Relaxed structures from a DFT study of these cases:
- a Si dangling bond (backed by three Si, a centre of the Pb family) with added OH near the interface of Si4O5N2 on Si(001)
- a Si dangling bond (backed by three Si, a centre of the Pb family) near the interface of Si4O5N2 on Si(001)

They can include metastable forms and reference structures, such as a clean host or a free molecule. Learned potentials proposed many of the starting structures, and made any amorphous part.

A periodic cell (H6N22O55Si154), relaxed in r2SCAN:
237
Lattice="11.5491 0 0 0 11.5491 0 -0.5436 -0.5228 28.8671" pbc="T T T"
O 10.91 7.293 0.169
O 0.395 11.347 0.298
O 3.304 11.321 0.324
Si 10.3 11.417 0.497
Si 2.195 3.554 0.645
Si 9.297 3.844 0.572
O 5.149 6.023 0.591
Si 4.947 11.251 0.624
Si 4.572 7.534 0.652
Si 5.196 3.282 0.823
Si 9.465 7.447 1.007
Si 2.271 7.586 1.012
Si 1.846 11.348 1.118
Si 9.56 1.787 1.809
O 5.553 8.069 1.84
Si 5.469 5.234 2.036
Si 1.79 5.522 2.016
Si 9.55 9.579 1.96
Si 5.485 1.456 2.132
Si 1.836 1.825 2.226
Si 9.373 5.515 2.232
Si 5.533 9.661 2.286
Si 1.817 9.42 2.377
Si 7.583 1.718 3.26
Si 11.353 1.856 3.407
Si 7.385 5.602 3.419
Si 11.402 5.556 3.425
Si 7.615 9.65 3.39
Si 3.645 5.557 3.502
Si 11.337 9.453 3.512
Si 3.695 1.722 3.625
Si 3.687 9.563 3.738
Si 7.495 3.645 4.732
Si 7.496 7.607 4.705
Si 7.581 -0.067 4.817
Si 11.354 7.495 4.811
Si 11.362 11.446 4.78
Si 3.696 3.682 4.91
Si 11.378 3.699 4.855
Si 3.696 7.509 4.872
Si 3.639 11.447 5.048
Si 9.405 7.528 6.136
Si 9.476 -0.107 6.19
Si 1.744 3.679 6.233
Si 5.641 3.667 6.211
Si 9.414 3.696 6.158
Si 1.734 7.531 6.186
Si 5.639 7.553 6.185
Si 5.655 11.425 6.219
Si 1.666 11.434 6.252
Si 5.648 5.619 7.55
Si 9.419 5.622 7.537
Si 1.708 9.473 7.533
Si 5.616 9.481 7.55
Si 9.444 9.478 7.506
Si 1.723 1.779 7.612
Si 5.624 1.765 7.593
Si 9.455 1.791 7.569
Si 1.744 5.623 7.575
Si 3.679 1.753 8.922
Si 7.537 1.76 8.942
Si 3.698 5.627 8.913
Si 7.534 5.618 8.945
Si 11.354 5.625 8.923
Si 3.648 9.495 8.869
Si 7.538 9.491 8.906
Si 11.356 9.485 8.901
Si 11.364 1.779 8.959
Si 3.661 7.593 10.247
Si -0.173 -0.162 10.311
Si 3.66 -0.168 10.284
Si 7.527 -0.156 10.319
Si -0.174 3.693 10.299
Si 3.684 3.675 10.265
Si 7.525 3.675 10.285
Si -0.176 7.583 10.264
Si 7.534 7.575 10.263
Si 9.442 3.64 11.629
Si 1.771 3.657 11.642
Si 5.596 3.682 11.637
Si 1.746 7.557 11.643
Si 9.458 7.6 11.615
Si 5.591 7.654 11.592
Si 1.765 -0.171 11.688
Si 5.568 -0.161 11.661
Si 9.459 -0.152 11.684
Si 9.481 5.617 12.843
Si 5.543 5.7 12.845
Si 5.574 1.753 13.028
Si 1.748 5.592 12.96
Si 1.75 1.752 13.068
Si 9.459 1.756 13.075
Si 1.802 9.455 13.069
Si 5.631 9.513 13.092
Si 9.441 9.486 13.057
Si 7.518 5.779 14.047
Si -0.218 5.444 14.255
Si 3.692 5.696 14.295
Si 7.49 1.723 14.394
Si 3.681 1.805 14.449
Si -0.165 9.407 14.373
Si -0.168 1.708 14.473
Si 3.729 9.439 14.493
Si 7.56 9.623 14.512
Si 7.339 3.861 15.29
Si -0.13 7.372 15.528
Si 7.536 7.553 15.597
Si -0.192 -0.281 15.804
Si 3.747 -0.16 15.811
Si 3.624 3.859 15.75
Si -0.25 3.637 15.856
Si 3.74 7.484 15.871
Si 7.624 -0.021 16.063
H 2.221 2.124 16.403
Si 9.075 3.861 16.756
Si 5.64 4.453 16.806
Si 9.49 7.087 16.79
Si 1.685 6.924 16.93
Si 1.747 0.049 17.045
Si 5.786 6.805 16.953
Si 1.701 4.449 17.11
O 1.808 1.72 17.18
Si 5.584 -0.058 17.318
N 9.286 5.431 17.422
Si 9.682 -0.055 17.477
O 8.305 2.758 17.779
O 1.366 7.878 18.239
O 5.371 10.1 18.227
N 5.649 1.337 18.427
O 6.044 3.949 18.351
N 9.778 7.631 18.431
O 10.243 1.11 18.521
O 6.28 6.974 18.513
O 9.466 10.228 18.472
Si 6.902 2.591 18.606
O 1.989 3.902 18.636
Si 9.7 6.001 18.961
Si 1.841 -0.089 19.392
Si 9.382 8.932 19.437
O 11.125 5.427 19.477
N 3.561 -0.112 19.62
O 3.418 8.656 19.578
Si 4.43 9.93 19.567
Si 1.809 8.361 19.714
Si 4.534 1.318 19.79
N 1.054 1.491 19.928
Si 7.131 7.054 19.895
Si 10.875 1.323 20.021
Si 1.922 3.058 20.03
N 7.793 8.656 20.024
O 7.406 2.309 20.109
N 8.478 5.917 20.132
N 1.196 9.968 20.115
N 3.483 2.527 20.565
O 1.36 7.074 20.684
O 7.556 -0.31 20.812
Si 0.44 5.678 20.836
O 10.357 9.027 20.784
O 5.408 9.698 20.832
O 10.614 -0.005 20.899
O 10.146 2.497 20.882
H 6.134 6.824 20.941
O 1.297 4.263 21.033
Si 7.014 9.737 21.081
Si 7.046 1.178 21.238
Si -0.114 10.191 21.208
N 5.365 1.157 21.344
Si 9.009 5.64 21.739
N 10.74 5.873 22.04
H 2.89 0.532 22.087
Si 3.877 1.617 22.071
O 8.628 4.147 22.229
Si 9.259 2.663 22.255
O 8.002 1.645 22.455
O 8.089 6.685 22.569
O 7.322 9.268 22.615
O 0.502 10.388 22.704
Si 7.227 7.814 23.327
O 5.638 7.431 23.372
O 10.189 2.434 23.549
O 3.95 2.05 23.645
H 1.243 4.721 23.743
Si 10.956 6.164 23.727
O 10.799 7.749 24.081
Si 1.002 10.901 24.186
H 7.075 4.379 24.342
N 0.858 5.464 24.314
O 3.224 8.097 24.341
O 2.516 -0.065 24.37
O 9.644 5.535 24.468
O 0.066 0.571 24.672
Si 4.704 7.516 24.692
Si 3.583 1.044 24.913
Si 10.482 1.679 24.945
N 7.833 7.749 24.929
N 0.876 9.491 25.142
N 7.107 4.954 25.173
Si 8.382 6.086 25.326
O 4.915 0.275 25.421
O 4.597 6.031 25.376
Si 10.903 8.761 25.351
O 9.787 9.923 25.43
Si 2.195 8.507 25.55
O 9.198 0.931 25.593
N 5.376 8.623 25.825
O 10.972 2.811 25.978
Si 1.348 5.554 25.968
Si 7.058 8.834 26.041
N 7.27 10.556 26.025
O 3.03 1.956 26.131
Si 5.73 5.148 26.168
O 1.808 7.082 26.22
Si 8.897 11.025 26.239
O 2.476 4.474 26.396
Si 5.931 -0.077 26.654
O 10.874 7.923 26.73
O 2.959 9.385 26.661
N 5.096 3.675 26.793
Si 3.402 3.29 27.012
N 0.005 5.265 27.015
N 8.867 6.157 26.951
Si 4.453 9.105 27.176
O 6.49 1.302 27.301
Si -0.399 3.627 27.352
O 6.29 6.038 27.419
Si 10.456 6.517 27.431
O 7.451 8.385 27.559
O 9.226 11.022 27.831
Si 6.081 2.756 27.926
N 5.1 10.543 27.883
Si 7.622 6.798 27.953
O 0.726 2.831 28.186
O 4.375 7.891 28.224
O 9.9 3.61 28.344
O 7.437 3.448 28.471
H 1.207 7.312 28.525
N 3.191 2.985 28.727

A periodic cell (H6N22O55Si154), relaxed in r2SCAN:
237
Lattice="11.5491 0 0 0 11.5491 0 -0.5436 -0.5228 28.8671" pbc="T T T"
O 10.913 7.291 0.174
O 0.397 11.344 0.301
O 3.306 11.319 0.328
Si 10.302 11.416 0.501
Si 9.299 3.841 0.576
O 5.15 6.02 0.595
Si 4.948 11.249 0.63
Si 2.195 3.552 0.651
Si 4.572 7.531 0.657
Si 5.198 3.279 0.828
Si 9.467 7.445 1.013
Si 2.272 7.583 1.017
Si 1.847 11.345 1.122
Si 9.561 1.785 1.814
O 5.555 8.067 1.843
Si 5.47 5.231 2.04
Si 1.79 5.52 2.021
Si 9.551 9.578 1.964
Si 5.486 1.453 2.137
Si 1.836 1.822 2.23
Si 9.375 5.512 2.236
Si 5.534 9.658 2.291
Si 1.817 9.417 2.381
Si 7.584 1.715 3.266
Si 11.353 1.854 3.412
Si 7.386 5.599 3.423
Si 11.402 5.553 3.43
Si 7.616 9.648 3.395
Si 3.646 5.554 3.506
Si 11.338 9.45 3.517
Si 3.695 1.719 3.63
Si 3.688 9.56 3.742
Si 7.495 3.643 4.737
Si 7.496 7.604 4.71
Si 7.582 -0.07 4.822
Si 11.354 7.493 4.816
Si 11.362 11.444 4.785
Si 3.696 3.679 4.915
Si 11.378 3.697 4.86
Si 3.696 7.506 4.877
Si 3.639 11.444 5.053
Si 9.405 7.525 6.141
Si 9.477 -0.11 6.196
Si 1.745 3.676 6.238
Si 5.641 3.664 6.215
Si 9.414 3.693 6.163
Si 1.734 7.528 6.19
Si 5.638 7.549 6.189
Si 5.655 11.423 6.223
Si 1.666 11.431 6.256
Si 9.418 5.619 7.543
Si 1.708 9.47 7.537
Si 9.443 9.475 7.512
Si 1.723 1.776 7.617
Si 5.624 1.762 7.597
Si 9.454 1.788 7.575
Si 1.744 5.62 7.58
Si 5.647 5.616 7.553
Si 5.615 9.478 7.553
Si 3.679 1.75 8.927
Si 7.535 1.757 8.946
Si 3.697 5.624 8.918
Si 7.532 5.615 8.95
Si 11.354 5.622 8.928
Si 3.648 9.493 8.873
Si 7.536 9.489 8.91
Si 11.356 9.481 8.906
Si 11.364 1.776 8.964
Si -0.174 -0.165 10.316
Si 3.659 -0.171 10.289
Si 7.523 -0.159 10.323
Si -0.174 3.69 10.304
Si 3.684 3.672 10.27
Si 7.522 3.672 10.29
Si -0.174 7.579 10.27
Si 3.661 7.59 10.25
Si 7.53 7.573 10.266
Si 9.441 3.634 11.632
Si 1.772 3.653 11.649
Si 5.595 3.678 11.643
Si 1.749 7.551 11.649
Si 9.455 7.596 11.615
Si 5.588 7.651 11.599
Si 1.764 -0.172 11.692
Si 5.565 -0.158 11.668
Si 9.456 -0.155 11.686
Si 9.478 5.614 12.843
Si 5.54 5.697 12.851
Si 5.553 1.753 13.04
Si 1.759 5.587 12.969
Si 1.747 1.748 13.075
Si 9.456 1.751 13.078
Si 1.804 9.453 13.072
Si 5.627 9.513 13.097
Si 9.436 9.481 13.056
Si 7.518 5.775 14.049
Si -0.216 5.447 14.248
Si 3.701 5.675 14.315
Si 7.482 1.724 14.391
Si -0.168 9.397 14.367
Si -0.17 1.704 14.475
Si 3.662 1.811 14.471
Si 3.727 9.44 14.503
Si 7.558 9.619 14.514
Si 7.331 3.86 15.295
Si -0.128 7.369 15.53
Si 7.534 7.548 15.6
Si 3.759 -0.147 15.809
Si -0.253 3.64 15.839
Si 3.607 3.825 15.767
Si -0.192 11.254 15.797
Si 3.741 7.48 15.874
Si 7.625 -0.02 16.061
Si 9.074 3.864 16.754
Si 5.625 4.447 16.808
Si 9.491 7.087 16.79
Si 1.687 6.918 16.933
Si 1.758 0.045 17.015
Si 5.784 6.8 16.957
O 1.794 1.724 17.087
Si 1.712 4.442 17.08
Si 5.59 -0.056 17.321
N 9.29 5.431 17.426
Si 9.684 -0.062 17.47
H 1.239 2.019 17.821
O 8.312 2.76 17.785
O 1.37 7.872 18.244
O 5.379 10.101 18.231
N 5.655 1.337 18.433
O 6.046 3.949 18.355
N 9.781 7.633 18.433
O 10.259 1.109 18.512
O 6.283 6.973 18.517
O 9.467 10.234 18.482
Si 6.907 2.595 18.609
O 1.95 3.845 18.613
Si 9.704 6.003 18.962
Si 1.852 -0.108 19.372
Si 9.384 8.933 19.439
O 11.13 5.431 19.483
N 3.567 -0.112 19.624
O 3.425 8.656 19.579
Si 4.438 9.929 19.569
Si 1.817 8.359 19.714
Si 4.541 1.318 19.794
N 1.057 1.503 19.886
Si 7.134 7.054 19.897
Si 10.876 1.322 20.019
Si 1.934 3.072 20.05
N 7.797 8.656 20.029
O 7.412 2.309 20.112
N 8.483 5.918 20.136
N 1.202 9.964 20.115
N 3.489 2.531 20.574
O 1.366 7.08 20.692
O 7.562 -0.31 20.818
Si 0.441 5.691 20.842
O 10.361 9.031 20.787
O 5.413 9.699 20.838
O 10.633 -0.001 20.903
O 10.154 2.496 20.883
H 6.139 6.824 20.946
O 1.314 4.281 21.036
Si 7.019 9.736 21.087
Si 7.052 1.178 21.24
Si -0.104 10.188 21.21
N 5.37 1.158 21.348
Si 9.012 5.642 21.742
N 10.744 5.875 22.046
H 2.892 0.536 22.089
Si 3.884 1.615 22.079
O 8.635 4.147 22.229
Si 9.265 2.663 22.258
O 8.008 1.645 22.458
O 8.091 6.684 22.573
O 7.326 9.267 22.62
O 0.512 10.384 22.706
Si 7.23 7.812 23.333
O 5.64 7.43 23.377
O 10.196 2.433 23.55
O 3.955 2.047 23.651
Si 10.958 6.164 23.734
H 1.245 4.72 23.75
O 10.801 7.748 24.086
Si 1.007 10.898 24.189
H 7.078 4.377 24.347
N 0.861 5.464 24.319
O 3.226 8.095 24.346
O 2.52 -0.066 24.373
O 9.646 5.533 24.472
O 0.068 0.568 24.67
Si 4.707 7.515 24.697
Si 3.586 1.042 24.921
Si 10.486 1.678 24.948
N 7.836 7.748 24.934
N 0.879 9.489 25.146
N 7.109 4.952 25.178
Si 8.384 6.085 25.331
O 4.918 0.272 25.427
O 4.599 6.029 25.38
Si 10.906 8.76 25.357
O 9.79 9.922 25.436
O 9.202 0.929 25.594
Si 2.198 8.505 25.555
N 5.379 8.621 25.83
O 10.978 2.808 25.98
Si 1.35 5.552 25.974
Si 7.06 8.833 26.046
N 7.273 10.555 26.03
O 3.031 1.954 26.136
Si 5.732 5.146 26.174
O 1.81 7.08 26.226
Si 8.899 11.024 26.243
O 2.478 4.473 26.401
Si 5.934 -0.079 26.661
O 10.877 7.921 26.735
O 2.962 9.384 26.664
N 5.098 3.673 26.798
Si 3.404 3.288 27.018
N 0.006 5.263 27.019
N 8.869 6.156 26.956
Si 4.455 9.103 27.182
O 6.493 1.3 27.306
Si -0.397 3.624 27.356
O 6.292 6.037 27.423
Si 10.458 6.515 27.437
O 7.454 8.384 27.564
O 9.229 11.024 27.835
Si 6.082 2.755 27.932
N 5.102 10.54 27.889
Si 7.624 6.796 27.959
O 0.728 2.829 28.19
O 4.375 7.888 28.227
O 9.899 3.605 28.344
O 7.438 3.448 28.476
H 1.209 7.309 28.53
N 3.192 2.983 28.732

A periodic cell (H6N22O55Si154), relaxed in HSE06:
237
Lattice="11.5491 0 0 0 11.5491 0 -0.5436 -0.5228 28.8671" pbc="T T T"
O 10.913 7.28 0.166
O 0.389 11.348 0.323
O 3.299 11.316 0.342
Si 10.298 11.417 0.519
Si 9.299 3.831 0.575
O 5.148 6.028 0.611
Si 4.939 11.247 0.633
Si 2.194 3.56 0.656
Si 4.571 7.537 0.677
Si 5.18 3.289 0.829
Si 9.472 7.443 1.004
Si 2.272 7.581 1.039
Si 1.842 11.347 1.134
Si 9.564 1.786 1.828
O 5.552 8.072 1.86
Si 5.464 5.236 2.05
Si 1.795 5.518 2.039
Si 9.554 9.573 1.971
Si 5.479 1.458 2.135
Si 1.84 1.827 2.236
Si 9.377 5.511 2.23
Si 5.531 9.663 2.3
Si 1.814 9.42 2.393
Si 7.58 1.716 3.266
Si 11.357 1.857 3.42
Si 7.389 5.598 3.424
Si 11.4 5.553 3.435
Si 7.616 9.648 3.397
Si 3.646 5.558 3.519
Si 11.335 9.451 3.526
Si 3.696 1.722 3.635
Si 3.686 9.565 3.75
Si 7.495 3.642 4.738
Si 7.497 7.604 4.709
Si 7.582 -0.068 4.822
Si 11.353 7.492 4.819
Si 11.362 11.447 4.788
Si 3.699 3.681 4.921
Si 11.378 3.699 4.866
Si 3.696 7.511 4.883
Si 3.639 11.448 5.058
Si 9.404 7.527 6.141
Si 9.476 -0.107 6.195
Si 1.745 3.679 6.24
Si 5.643 3.666 6.218
Si 9.412 3.694 6.164
Si 1.733 7.53 6.192
Si 5.641 7.551 6.189
Si 5.657 11.425 6.223
Si 1.665 11.434 6.258
Si 9.417 5.621 7.541
Si 1.707 9.473 7.536
Si 9.443 9.477 7.508
Si 1.722 1.779 7.616
Si 5.625 1.764 7.596
Si 9.454 1.79 7.574
Si 1.744 5.623 7.58
Si 5.648 5.619 7.552
Si 5.617 9.481 7.551
Si 3.679 1.752 8.922
Si 7.536 1.758 8.944
Si 3.698 5.627 8.915
Si 7.532 5.618 8.947
Si 11.352 5.625 8.925
Si 3.648 9.496 8.868
Si 7.537 9.492 8.906
Si 11.356 9.485 8.902
Si 11.364 1.778 8.961
Si 3.661 7.594 10.244
Si -0.174 -0.163 10.311
Si 3.66 -0.169 10.283
Si 7.524 -0.157 10.319
Si -0.174 3.694 10.298
Si 3.685 3.675 10.263
Si 7.523 3.675 10.283
Si -0.174 7.584 10.263
Si 7.53 7.577 10.261
Si 9.441 3.638 11.623
Si 1.772 3.658 11.639
Si 5.596 3.679 11.633
Si 1.748 7.556 11.642
Si 9.455 7.602 11.607
Si 5.588 7.657 11.591
Si 1.764 -0.17 11.685
Si 5.566 -0.156 11.661
Si 9.456 -0.152 11.68
Si 9.481 5.619 12.83
Si 5.54 5.698 12.834
Si 5.555 1.756 13.029
Si 1.76 5.592 12.958
Si 9.435 9.485 13.049
Si 1.746 1.754 13.063
Si 9.456 1.756 13.067
Si 1.802 9.457 13.065
Si 5.626 9.516 13.09
Si 7.517 5.779 14.028
Si -0.215 5.454 14.236
Si 3.704 5.678 14.298
Si 7.483 1.727 14.378
Si -0.17 9.401 14.359
Si -0.17 1.712 14.461
Si 3.662 1.816 14.455
Si 3.725 9.443 14.494
Si 7.557 9.623 14.506
Si 7.334 3.866 15.276
Si -0.126 7.371 15.522
Si 7.536 7.545 15.58
Si 3.608 3.829 15.746
Si -0.197 -0.285 15.781
Si 3.752 -0.138 15.795
Si -0.254 3.648 15.822
Si 3.748 7.477 15.855
Si 7.619 -0.013 16.048
Si 9.072 3.87 16.739
Si 5.627 4.45 16.784
Si 9.489 7.082 16.775
Si 5.791 6.799 16.941
Si 1.697 6.911 16.913
Si 1.751 0.066 16.996
O 1.767 1.742 17.059
Si 1.714 4.439 17.058
Si 5.579 -0.045 17.309
N 9.293 5.432 17.42
Si 9.679 -0.054 17.456
H 1.26 2.029 17.827
O 8.301 2.759 17.756
O 1.396 7.861 18.229
O 5.369 10.116 18.218
O 6.04 3.947 18.328
N 5.644 1.346 18.416
N 9.766 7.639 18.413
O 10.25 1.106 18.508
O 6.295 6.979 18.498
O 9.461 10.235 18.455
Si 6.901 2.596 18.585
O 1.95 3.848 18.594
Si 9.699 6.015 18.954
Si 1.852 -0.097 19.351
Si 9.382 8.942 19.419
O 11.123 5.452 19.48
N 3.563 -0.1 19.608
O 3.431 8.668 19.573
Si 4.437 9.944 19.558
Si 1.826 8.363 19.696
Si 4.536 1.329 19.778
N 1.056 1.513 19.86
Si 7.138 7.069 19.882
Si 10.878 1.321 20.008
Si 1.93 3.083 20.033
N 7.798 8.671 20.018
O 7.409 2.304 20.084
N 8.484 5.936 20.131
N 1.209 9.97 20.087
N 3.481 2.535 20.562
O 1.368 7.092 20.679
O 7.558 -0.304 20.829
Si 0.44 5.708 20.831
O 10.37 9.04 20.755
O 5.414 9.715 20.821
O 10.653 -0.001 20.891
O 10.157 2.482 20.887
H 6.137 6.843 20.928
O 1.311 4.296 21.013
Si 7.016 9.743 21.08
Si 7.046 1.189 21.222
Si -0.091 10.186 21.189
N 5.365 1.174 21.326
Si 9.014 5.655 21.735
N 10.746 5.896 22.039
H 2.894 0.532 22.073
Si 3.88 1.618 22.063
O 8.654 4.154 22.21
Si 9.262 2.665 22.253
O 7.99 1.668 22.441
O 8.078 6.681 22.567
O 7.311 9.259 22.608
O 0.526 10.371 22.685
Si 7.216 7.81 23.325
O 5.629 7.431 23.376
O 3.958 2.039 23.636
O 10.17 2.423 23.559
H 1.253 4.747 23.73
Si 10.951 6.173 23.73
O 10.792 7.752 24.096
Si 1.005 10.89 24.172
N 0.847 5.463 24.316
O 2.509 -0.054 24.36
H 7.078 4.372 24.354
O 3.225 8.084 24.351
O 9.635 5.543 24.456
O 0.05 0.549 24.641
Si 4.706 7.511 24.702
Si 3.585 1.042 24.909
Si 10.48 1.661 24.947
N 7.819 7.749 24.927
N 0.881 9.484 25.135
N 7.11 4.953 25.179
Si 8.378 6.093 25.321
O 4.906 0.261 25.423
O 4.609 6.028 25.384
Si 10.908 8.758 25.367
O 9.785 9.909 25.469
O 9.206 0.913 25.609
Si 2.194 8.494 25.554
N 5.371 8.619 25.837
O 10.989 2.78 25.983
Si 1.341 5.544 25.967
Si 7.051 8.832 26.046
N 7.266 10.553 26.041
O 3.043 1.962 26.123
Si 5.738 5.147 26.178
O 1.805 7.069 26.221
Si 8.894 11.016 26.265
O 2.472 4.468 26.39
Si 5.917 -0.085 26.661
O 10.896 7.913 26.738
O 2.954 9.365 26.669
N 5.097 3.679 26.804
N 8.873 6.168 26.942
Si 3.403 3.293 27.013
N -0.003 5.249 27.008
Si 4.447 9.097 27.19
O 6.462 1.297 27.307
Si -0.406 3.611 27.352
O 6.302 6.03 27.428
Si 10.461 6.509 27.431
O 7.45 8.381 27.558
Si 6.068 2.751 27.938
Si 7.632 6.799 27.949
N 5.088 10.537 27.891
O 9.217 11.022 27.857
O 0.71 2.838 28.213
O 4.371 7.895 28.248
O 9.876 3.589 28.32
O 7.424 3.421 28.501
H 1.213 7.289 28.548
N 3.182 2.992 28.726
